Relaxed structures from a DFT study of the etch step (*N)2(*NH)SiF + HF(g) + H2O(g) → (*N)2SiF2···*NH2 + H2O(g) (HF adding across the Si-N back bond (to *NH), with H2O as the proton's relay) on β-Si3N4(0001) with 6.0 F and 6.0 NH per nm²

They can include metastable forms, forms that only their symmetry keeps from distorting, and reference structures, such as a clean host or a free molecule. Many lattices were held, and may come from another functional. Learned potentials proposed many of the starting structures, and made any amorphous part.

A slab (10 F, 30 H, 60 N, 1 O and 45 Si atoms), relaxed in r2SCAN+rVV10 with the first 60 atoms held:
146
Lattice="13.1581 0 0 -6.5791 11.3953 0 0 0 22.5" pbc="T T F"
H 10.907 0.976 6
H 6.859 1.361 6
H 1.971 1.461 6
H 4.328 4.775 6
H 0.28 5.159 6
H 8.55 5.26 6
H -2.251 8.573 6
H 6.859 8.958 6
H 1.971 9.058 6
H 4.546 1.866 6.36
H -0.657 2.727 6.36
H 9.269 3.005 6.359
H -2.033 5.664 6.36
H 5.922 6.525 6.36
H 2.689 6.803 6.359
H 4.546 9.463 6.36
H -0.657 10.323 6.36
H -3.89 10.602 6.359
N 8.772 0 7.197
Si 10.487 0.212 7.197
Si 7.731 1.379 7.197
Si 1.52 2.207 7.197
N -0.203 2.392 7.197
N 4.609 2.426 7.197
N 8.752 2.779 7.197
N 2.193 3.798 7.197
Si 3.908 4.011 7.197
Si 1.152 5.177 7.197
Si 8.099 6.006 7.197
N -1.97 6.225 7.197
N 6.376 6.191 7.197
N 2.173 6.577 7.197
N -4.386 7.597 7.197
Si -2.672 7.809 7.197
Si 7.731 8.975 7.197
Si 1.52 9.804 7.197
N -0.203 9.989 7.197
N 4.609 10.023 7.197
N -4.406 10.375 7.197
N 4.386 0 8.649
N 10.985 1.02 8.649
N 1.97 1.372 8.649
N 6.783 1.406 8.649
Si 5.059 1.591 8.649
Si -1.152 2.42 8.649
Si 9.251 3.586 8.649
N -2.193 3.799 8.649
N 4.406 4.818 8.649
N 0.203 5.205 8.649
N 8.549 5.171 8.649
Si -1.52 5.389 8.649
Si 5.427 6.218 8.649
Si 2.672 7.384 8.649
N 4.386 7.597 8.649
N -2.173 8.617 8.649
N 1.97 8.969 8.649
N 6.782 9.003 8.649
Si 5.059 9.188 8.649
Si -1.152 10.017 8.649
Si -3.908 11.183 8.649
N 8.772 0.001 10.103
Si 10.489 0.203 10.091
Si 7.739 1.386 10.092
Si 1.507 2.211 10.091
N -0.22 2.383 10.105
N 4.62 2.416 10.103
N 8.756 2.794 10.104
N 2.192 3.797 10.102
Si 3.908 4.001 10.091
Si 1.159 5.184 10.092
Si 8.09 6.008 10.093
N -1.959 6.213 10.104
N 6.362 6.187 10.103
N 2.178 6.591 10.102
N -4.387 7.597 10.104
Si -2.67 7.797 10.091
Si 7.74 8.984 10.091
Si 1.509 9.809 10.09
N -0.219 9.984 10.104
N 4.623 10.014 10.101
N -4.404 10.393 10.103
N 10.956 1.021 11.539
N 1.992 1.398 11.536
N 6.792 1.374 11.535
N 4.37 4.828 11.533
N 0.215 5.173 11.536
N 8.573 5.195 11.536
N -2.212 8.623 11.535
N 1.993 8.994 11.532
N 6.795 8.982 11.538
Si 5.076 1.59 11.57
Si -1.158 2.404 11.58
Si 9.247 3.601 11.572
Si -1.502 5.384 11.571
Si 5.417 6.204 11.568
Si 2.668 7.4 11.565
Si 5.078 9.185 11.564
Si -1.166 10 11.569
Si -3.915 11.201 11.568
N 4.385 -0.001 11.674
N -2.191 3.795 11.667
N 4.388 7.599 11.665
N 4.61 2.503 12.942
N 8.697 2.737 12.946
N 6.437 6.158 12.942
N -1.97 6.292 12.946
N 2.119 6.545 12.939
N -0.148 9.94 12.945
N 4.601 10.084 12.945
N -4.463 10.342 12.95
Si 10.45 0.218 12.971
Si 7.726 1.353 12.98
Si 1.539 2.232 12.971
N -0.144 2.354 12.956
Si 3.884 4.032 12.979
Si 1.148 5.16 12.983
Si 8.123 6.014 12.982
Si -2.693 7.818 12.978
Si 7.73 8.947 12.98
Si 1.536 9.81 12.975
N 2.192 3.805 13.132
N 8.771 7.596 13.135
N 2.182 11.389 13.126
H 4.658 1.989 13.815
H -0.568 2.663 13.836
H 9.15 3.013 13.811
H -1.921 5.773 13.817
H 5.965 6.366 13.815
H 2.545 6.838 13.811
H 4.497 9.507 13.773
H -0.613 10.176 13.814
H -3.899 10.522 13.773
F 2.066 1.402 14.246
F -2.241 8.674 14.249
F 2.051 8.995 14.249
F 10.915 1.024 14.266
F 6.762 1.327 14.252
F 4.351 4.873 14.252
F 0.193 5.169 14.251
F 8.614 5.193 14.255
F 6.773 8.949 14.26
H 6.023 11.304 15.434
H 0.864 0.47 15.467
F -0.66 2.838 15.747
H -0.451 1.908 15.919
O 0.045 0.429 15.98

A slab (10 F, 30 H, 60 N, 1 O and 45 Si atoms), relaxed in r2SCAN+rVV10 with the first 60 atoms held:
146
Lattice="13.1581 0 0 -6.5791 11.3953 0 0 0 22.5" pbc="T T F"
H 10.907 0.976 6
H 6.859 1.361 6
H 1.971 1.461 6
H 4.328 4.775 6
H 0.28 5.159 6
H 8.55 5.26 6
H -2.251 8.573 6
H 6.859 8.958 6
H 1.971 9.058 6
H 4.546 1.866 6.36
H -0.657 2.727 6.36
H 9.269 3.005 6.359
H -2.033 5.664 6.36
H 5.922 6.525 6.36
H 2.689 6.803 6.359
H 4.546 9.463 6.36
H -0.657 10.323 6.36
H -3.89 10.602 6.359
N 8.772 0 7.197
Si 10.487 0.212 7.197
Si 7.731 1.379 7.197
Si 1.52 2.207 7.197
N -0.203 2.392 7.197
N 4.609 2.426 7.197
N 8.752 2.779 7.197
N 2.193 3.798 7.197
Si 3.908 4.011 7.197
Si 1.152 5.177 7.197
Si 8.099 6.006 7.197
N -1.97 6.225 7.197
N 6.376 6.191 7.197
N 2.173 6.577 7.197
N -4.386 7.597 7.197
Si -2.672 7.809 7.197
Si 7.731 8.975 7.197
Si 1.52 9.804 7.197
N -0.203 9.989 7.197
N 4.609 10.023 7.197
N -4.406 10.375 7.197
N 4.386 0 8.649
N 10.985 1.02 8.649
N 1.97 1.372 8.649
N 6.783 1.406 8.649
Si 5.059 1.591 8.649
Si -1.152 2.42 8.649
Si 9.251 3.586 8.649
N -2.193 3.799 8.649
N 4.406 4.818 8.649
N 0.203 5.205 8.649
N 8.549 5.171 8.649
Si -1.52 5.389 8.649
Si 5.427 6.218 8.649
Si 2.672 7.384 8.649
N 4.386 7.597 8.649
N -2.173 8.617 8.649
N 1.97 8.969 8.649
N 6.782 9.003 8.649
Si 5.059 9.188 8.649
Si -1.152 10.017 8.649
Si -3.908 11.183 8.649
Si 10.482 0.189 10.077
Si 7.741 1.376 10.086
Si 1.52 2.188 10.147
N -0.219 2.384 10.101
N 4.623 2.422 10.098
N 8.764 2.785 10.101
N 2.196 3.784 10.095
Si 3.906 4.002 10.084
Si 1.168 5.164 10.086
Si 8.094 6.014 10.088
N -1.953 6.211 10.109
N 6.369 6.197 10.096
N 2.17 6.588 10.103
N -4.383 7.601 10.102
Si -2.667 7.801 10.093
Si 7.743 8.993 10.09
Si 1.5 9.802 10.091
N -0.224 9.986 10.105
N 4.623 10.011 10.103
N -4.409 10.407 10.112
N 2.193 11.386 10.094
N 10.941 1.013 11.524
N 6.793 1.347 11.518
Si -1.196 2.389 11.513
N 4.366 4.864 11.502
N 0.222 5.115 11.535
N 8.583 5.187 11.525
N -2.209 8.625 11.533
N 1.982 8.988 11.534
N 6.787 8.957 11.53
N 1.931 1.402 11.629
Si 5.082 1.603 11.564
Si 9.239 3.591 11.569
Si -1.488 5.384 11.571
Si 5.422 6.223 11.555
Si 2.661 7.398 11.567
Si 5.074 9.193 11.575
Si -1.182 10.018 11.567
Si -3.937 11.227 11.599
N 4.375 0.019 11.671
N -2.184 3.788 11.689
N 4.382 7.608 11.676
N 4.751 2.59 12.919
N 8.675 2.73 12.934
Si 3.926 4.06 12.948
N 6.443 6.149 12.928
N -1.939 6.296 12.943
N 2.093 6.55 12.943
N -0.169 9.938 12.947
N 4.614 10.121 12.946
N -4.456 10.278 12.935
Si 10.408 0.226 12.966
Si 7.704 1.343 12.97
N -0.19 2.218 12.996
Si 1.186 5.128 12.965
Si 8.126 5.989 12.975
Si -2.685 7.817 12.974
Si 7.738 8.899 12.956
Si 1.512 9.796 12.977
N 2.245 3.8 13.085
N 8.785 7.559 13.126
N 2.156 11.376 13.113
Si 1.689 2.185 13.293
H -0.389 1.299 13.431
H -0.551 2.854 13.713
H 4.736 2.061 13.783
H 9.117 3.004 13.804
H -1.879 5.791 13.82
H 5.969 6.344 13.803
H 2.545 6.824 13.809
H 4.651 9.608 13.82
H -0.632 10.197 13.811
H -3.966 10.528 13.785
F 2.794 1.169 13.953
F 10.807 1.159 14.196
F 4.351 4.929 14.223
F 0.182 5.035 14.207
F 8.612 5.163 14.25
F 6.775 8.855 14.243
F 6.764 1.311 14.256
F -2.242 8.65 14.261
F 2.025 8.989 14.254
F 1.16 2.399 14.893
O 13.103 0.091 15.091
H 6.915 10.619 15.223
H 0.528 0.739 15.512

A slab (10 F, 30 H, 60 N, 1 O and 45 Si atoms), relaxed in r2SCAN+rVV10 with the first 60 atoms held:
146
Lattice="13.1581 0 0 -6.5791 11.3953 0 0 0 22.5" pbc="T T F"
H 10.907 0.976 6
H 6.859 1.361 6
H 1.971 1.461 6
H 4.328 4.775 6
H 0.28 5.159 6
H 8.55 5.26 6
H -2.251 8.573 6
H 6.859 8.958 6
H 1.971 9.058 6
H 4.546 1.866 6.36
H -0.657 2.727 6.36
H 9.269 3.005 6.359
H -2.033 5.664 6.36
H 5.922 6.525 6.36
H 2.689 6.803 6.359
H 4.546 9.463 6.36
H -0.657 10.323 6.36
H -3.89 10.602 6.359
N 8.772 0 7.197
Si 10.487 0.212 7.197
Si 7.731 1.379 7.197
Si 1.52 2.207 7.197
N -0.203 2.392 7.197
N 4.609 2.426 7.197
N 8.752 2.779 7.197
N 2.193 3.798 7.197
Si 3.908 4.011 7.197
Si 1.152 5.177 7.197
Si 8.099 6.006 7.197
N -1.97 6.225 7.197
N 6.376 6.191 7.197
N 2.173 6.577 7.197
N -4.386 7.597 7.197
Si -2.672 7.809 7.197
Si 7.731 8.975 7.197
Si 1.52 9.804 7.197
N -0.203 9.989 7.197
N 4.609 10.023 7.197
N -4.406 10.375 7.197
N 4.386 0 8.649
N 10.985 1.02 8.649
N 1.97 1.372 8.649
N 6.783 1.406 8.649
Si 5.059 1.591 8.649
Si -1.152 2.42 8.649
Si 9.251 3.586 8.649
N -2.193 3.799 8.649
N 4.406 4.818 8.649
N 0.203 5.205 8.649
N 8.549 5.171 8.649
Si -1.52 5.389 8.649
Si 5.427 6.218 8.649
Si 2.672 7.384 8.649
N 4.386 7.597 8.649
N -2.173 8.617 8.649
N 1.97 8.969 8.649
N 6.782 9.003 8.649
Si 5.059 9.188 8.649
Si -1.152 10.017 8.649
Si -3.908 11.183 8.649
N 8.773 0.002 10.104
Si 10.489 0.202 10.091
Si 7.74 1.389 10.094
Si 1.507 2.21 10.092
N -0.218 2.382 10.097
N 4.619 2.413 10.106
N 8.755 2.795 10.103
N 2.191 3.797 10.106
Si 3.908 3.999 10.091
Si 1.158 5.185 10.093
Si 8.09 6.009 10.093
N -1.955 6.215 10.102
N 6.361 6.186 10.101
N 2.176 6.593 10.103
N -4.384 7.597 10.103
Si -2.667 7.797 10.094
Si 7.742 8.982 10.091
Si 1.509 9.81 10.091
N -0.219 9.985 10.105
N 4.624 10.014 10.101
N -4.403 10.393 10.105
N 10.961 1.021 11.539
N 1.979 1.394 11.545
N 6.8 1.383 11.544
N 4.369 4.826 11.535
N 0.215 5.182 11.54
N 8.565 5.195 11.539
N -2.201 8.613 11.543
N 1.995 9 11.534
N 6.797 8.973 11.536
Si 5.082 1.587 11.573
Si -1.168 2.412 11.556
Si 9.245 3.605 11.571
N -2.193 3.8 11.641
Si -1.505 5.388 11.571
Si 5.414 6.205 11.564
Si 2.667 7.407 11.563
Si 5.081 9.182 11.562
Si -1.163 9.998 11.573
Si -3.915 11.198 11.573
N 4.386 7.598 11.657
N -2.193 11.394 11.672
N -0.157 2.396 12.936
N 4.605 2.495 12.945
N 6.427 6.166 12.938
N 2.121 6.553 12.941
N -0.139 9.953 12.945
N 4.609 10.081 12.938
N -4.468 10.342 12.949
Si 10.47 0.215 12.976
Si 7.744 1.366 12.986
Si 1.528 2.235 12.973
N 8.721 2.743 12.953
Si 3.887 4.027 12.979
Si 1.156 5.168 12.979
Si 8.112 6.015 12.985
N -1.981 6.272 12.956
Si -2.69 7.805 12.987
Si 7.732 8.945 12.98
Si 1.546 9.82 12.979
N 8.778 0.003 13.138
N 2.193 3.806 13.136
N 8.772 7.594 13.135
H -0.604 2.873 13.715
H 4.679 1.989 13.82
H 9.223 3.011 13.799
H -2.043 5.693 13.793
H 5.958 6.385 13.809
H 2.55 6.849 13.81
H 4.622 9.549 13.8
H -0.606 10.185 13.814
H -3.982 10.587 13.805
F 10.96 1 14.283
F 6.775 1.337 14.256
F 1.978 1.426 14.283
F 4.35 4.861 14.259
F 0.227 5.147 14.275
F 8.569 5.202 14.269
F -2.233 8.666 14.253
F 6.77 8.934 14.256
F 2.047 8.999 14.254
F 10.915 3.869 14.925
H -1.617 3.374 15.473
H -0.745 1.553 15.643
O -0.617 2.38 16.129
H 0.328 2.563 16.1

A slab (10 F, 30 H, 60 N, 1 O and 45 Si atoms), relaxed in r2SCAN+rVV10 with the first 60 atoms held:
146
Lattice="13.1581 0 0 -6.5791 11.3953 0 0 0 22.5" pbc="T T F"
H 10.907 0.976 6
H 6.859 1.361 6
H 1.971 1.461 6
H 4.328 4.775 6
H 0.28 5.159 6
H 8.55 5.26 6
H -2.251 8.573 6
H 6.859 8.958 6
H 1.971 9.058 6
H 4.546 1.866 6.36
H -0.657 2.727 6.36
H 9.269 3.005 6.359
H -2.033 5.664 6.36
H 5.922 6.525 6.36
H 2.689 6.803 6.359
H 4.546 9.463 6.36
H -0.657 10.323 6.36
H -3.89 10.602 6.359
N 8.772 0 7.197
Si 10.487 0.212 7.197
Si 7.731 1.379 7.197
Si 1.52 2.207 7.197
N -0.203 2.392 7.197
N 4.609 2.426 7.197
N 8.752 2.779 7.197
N 2.193 3.798 7.197
Si 3.908 4.011 7.197
Si 1.152 5.177 7.197
Si 8.099 6.006 7.197
N -1.97 6.225 7.197
N 6.376 6.191 7.197
N 2.173 6.577 7.197
N -4.386 7.597 7.197
Si -2.672 7.809 7.197
Si 7.731 8.975 7.197
Si 1.52 9.804 7.197
N -0.203 9.989 7.197
N 4.609 10.023 7.197
N -4.406 10.375 7.197
N 4.386 0 8.649
N 10.985 1.02 8.649
N 1.97 1.372 8.649
N 6.783 1.406 8.649
Si 5.059 1.591 8.649
Si -1.152 2.42 8.649
Si 9.251 3.586 8.649
N -2.193 3.799 8.649
N 4.406 4.818 8.649
N 0.203 5.205 8.649
N 8.549 5.171 8.649
Si -1.52 5.389 8.649
Si 5.427 6.218 8.649
Si 2.672 7.384 8.649
N 4.386 7.597 8.649
N -2.173 8.617 8.649
N 1.97 8.969 8.649
N 6.782 9.003 8.649
Si 5.059 9.188 8.649
Si -1.152 10.017 8.649
Si -3.908 11.183 8.649
N 8.772 0.001 10.102
Si 10.489 0.203 10.091
Si 7.739 1.387 10.092
Si 1.506 2.21 10.091
N -0.221 2.384 10.105
N 4.62 2.416 10.103
N 8.755 2.794 10.104
N 2.192 3.797 10.103
Si 3.908 4 10.091
Si 1.159 5.184 10.093
Si 8.09 6.008 10.093
N -1.96 6.213 10.104
N 6.362 6.186 10.103
N 2.179 6.59 10.101
N -4.387 7.597 10.103
Si -2.67 7.797 10.091
Si 7.74 8.983 10.091
Si 1.509 9.809 10.09
N -0.219 9.986 10.104
N 4.622 10.013 10.101
N -4.403 10.393 10.103
N 10.956 1.021 11.539
N 1.989 1.398 11.538
N 6.792 1.375 11.536
N 4.37 4.827 11.534
N 0.215 5.175 11.536
N 8.572 5.195 11.537
N -2.211 8.623 11.535
N 1.993 8.994 11.532
N 6.796 8.981 11.537
Si 5.076 1.59 11.57
Si -1.16 2.406 11.579
Si 9.246 3.601 11.572
Si -1.502 5.385 11.571
Si 5.417 6.203 11.568
Si 2.669 7.401 11.564
Si 5.078 9.184 11.563
Si -1.166 10 11.569
Si -3.915 11.201 11.569
N 4.385 0 11.673
N -2.192 3.797 11.666
N 4.389 7.598 11.663
N 4.607 2.501 12.943
N 8.699 2.737 12.947
N 6.436 6.157 12.942
N -1.971 6.291 12.946
N 2.124 6.545 12.937
N -0.148 9.941 12.944
N 4.602 10.082 12.942
N -4.463 10.341 12.949
Si 10.452 0.215 12.969
Si 7.727 1.353 12.98
Si 1.535 2.233 12.972
N -0.148 2.361 12.957
Si 3.883 4.031 12.98
Si 1.15 5.163 12.983
Si 8.122 6.014 12.982
Si -2.694 7.818 12.979
Si 7.73 8.948 12.98
Si 1.537 9.81 12.975
N 2.191 3.805 13.134
N 8.77 7.596 13.135
N 2.183 11.389 13.126
H 4.659 1.987 13.815
H -0.576 2.698 13.826
H 9.155 3.012 13.811
H -1.923 5.771 13.817
H 5.964 6.367 13.815
H 2.547 6.841 13.81
H 4.521 9.514 13.778
H -0.613 10.174 13.814
H -3.913 10.534 13.779
F -2.24 8.674 14.249
F 2.049 8.995 14.249
F 10.919 1.013 14.27
F 6.764 1.328 14.252
F 2.05 1.404 14.253
F 4.351 4.869 14.253
F 0.198 5.18 14.252
F 8.612 5.194 14.256
F 6.773 8.949 14.261
H 12.545 0.104 15.493
H 0.817 0.633 15.584
F -0.807 2.98 15.705
H -0.552 2.075 15.935
O -0.023 0.612 16.063

A slab (10 F, 30 H, 60 N, 1 O and 45 Si atoms), relaxed in r2SCAN+rVV10 with the first 60 atoms held:
146
Lattice="13.1581 0 0 -6.5791 11.3953 0 0 0 22.5" pbc="T T F"
H 10.907 0.976 6
H 6.859 1.361 6
H 1.971 1.461 6
H 4.328 4.775 6
H 0.28 5.159 6
H 8.55 5.26 6
H -2.251 8.573 6
H 6.859 8.958 6
H 1.971 9.058 6
H 4.546 1.866 6.36
H -0.657 2.727 6.36
H 9.269 3.005 6.359
H -2.033 5.664 6.36
H 5.922 6.525 6.36
H 2.689 6.803 6.359
H 4.546 9.463 6.36
H -0.657 10.323 6.36
H -3.89 10.602 6.359
N 8.772 0 7.197
Si 10.487 0.212 7.197
Si 7.731 1.379 7.197
Si 1.52 2.207 7.197
N -0.203 2.392 7.197
N 4.609 2.426 7.197
N 8.752 2.779 7.197
N 2.193 3.798 7.197
Si 3.908 4.011 7.197
Si 1.152 5.177 7.197
Si 8.099 6.006 7.197
N -1.97 6.225 7.197
N 6.376 6.191 7.197
N 2.173 6.577 7.197
N -4.386 7.597 7.197
Si -2.672 7.809 7.197
Si 7.731 8.975 7.197
Si 1.52 9.804 7.197
N -0.203 9.989 7.197
N 4.609 10.023 7.197
N -4.406 10.375 7.197
N 4.386 0 8.649
N 10.985 1.02 8.649
N 1.97 1.372 8.649
N 6.783 1.406 8.649
Si 5.059 1.591 8.649
Si -1.152 2.42 8.649
Si 9.251 3.586 8.649
N -2.193 3.799 8.649
N 4.406 4.818 8.649
N 0.203 5.205 8.649
N 8.549 5.171 8.649
Si -1.52 5.389 8.649
Si 5.427 6.218 8.649
Si 2.672 7.384 8.649
N 4.386 7.597 8.649
N -2.173 8.617 8.649
N 1.97 8.969 8.649
N 6.782 9.003 8.649
Si 5.059 9.188 8.649
Si -1.152 10.017 8.649
Si -3.908 11.183 8.649
N 8.772 0.001 10.105
Si 10.49 0.203 10.091
Si 7.739 1.386 10.092
Si 1.507 2.21 10.091
N -0.221 2.383 10.106
N 4.618 2.415 10.103
N 8.757 2.793 10.104
N 2.192 3.797 10.103
Si 3.908 4 10.091
Si 1.159 5.184 10.092
Si 8.09 6.008 10.093
N -1.959 6.213 10.104
N 6.362 6.187 10.103
N 2.178 6.591 10.101
N -4.387 7.597 10.103
Si -2.67 7.797 10.091
Si 7.74 8.984 10.091
Si 1.509 9.809 10.091
N -0.219 9.985 10.104
N 4.623 10.014 10.101
N -4.404 10.393 10.103
N 10.957 1.021 11.539
N 1.989 1.397 11.538
N 6.791 1.376 11.536
N 4.371 4.827 11.534
N 0.215 5.174 11.536
N 8.573 5.195 11.536
N -2.212 8.623 11.535
N 1.993 8.994 11.532
N 6.795 8.981 11.537
Si 5.075 1.59 11.57
Si -1.158 2.405 11.58
Si 9.247 3.601 11.571
Si -1.502 5.385 11.571
Si 5.417 6.204 11.568
Si 2.669 7.401 11.564
Si 5.079 9.184 11.563
Si -1.166 10 11.569
Si -3.915 11.201 11.569
N 4.384 -0.001 11.673
N -2.191 3.796 11.667
N 4.389 7.598 11.663
N 4.607 2.501 12.943
N 8.7 2.737 12.946
N 6.436 6.157 12.942
N -1.97 6.292 12.946
N 2.123 6.546 12.938
N -0.149 9.94 12.944
N 4.602 10.083 12.944
N -4.464 10.34 12.949
Si 10.449 0.215 12.968
Si 7.726 1.354 12.98
Si 1.537 2.233 12.972
N -0.147 2.359 12.958
Si 3.883 4.031 12.979
Si 1.15 5.163 12.982
Si 8.123 6.014 12.982
Si -2.694 7.818 12.978
Si 7.73 8.946 12.98
Si 1.536 9.809 12.974
N 2.191 3.806 13.134
N 8.771 7.595 13.134
N 2.181 11.389 13.126
H 4.654 1.986 13.814
H -0.57 2.695 13.83
H 9.153 3.013 13.811
H -1.921 5.772 13.817
H 5.965 6.367 13.814
H 2.546 6.841 13.81
H 4.511 9.512 13.777
H -0.614 10.172 13.814
H -3.91 10.529 13.777
F -2.242 8.675 14.248
F 2.05 8.996 14.248
F 10.915 1.018 14.267
F 6.764 1.329 14.252
F 2.058 1.404 14.25
F 4.351 4.87 14.253
F 0.197 5.18 14.251
F 8.612 5.193 14.256
F 6.772 8.943 14.259
H 12.527 0.118 15.387
H 0.814 0.582 15.553
F -0.75 2.951 15.713
H -0.516 2.033 15.923
O -0.038 0.56 16.008
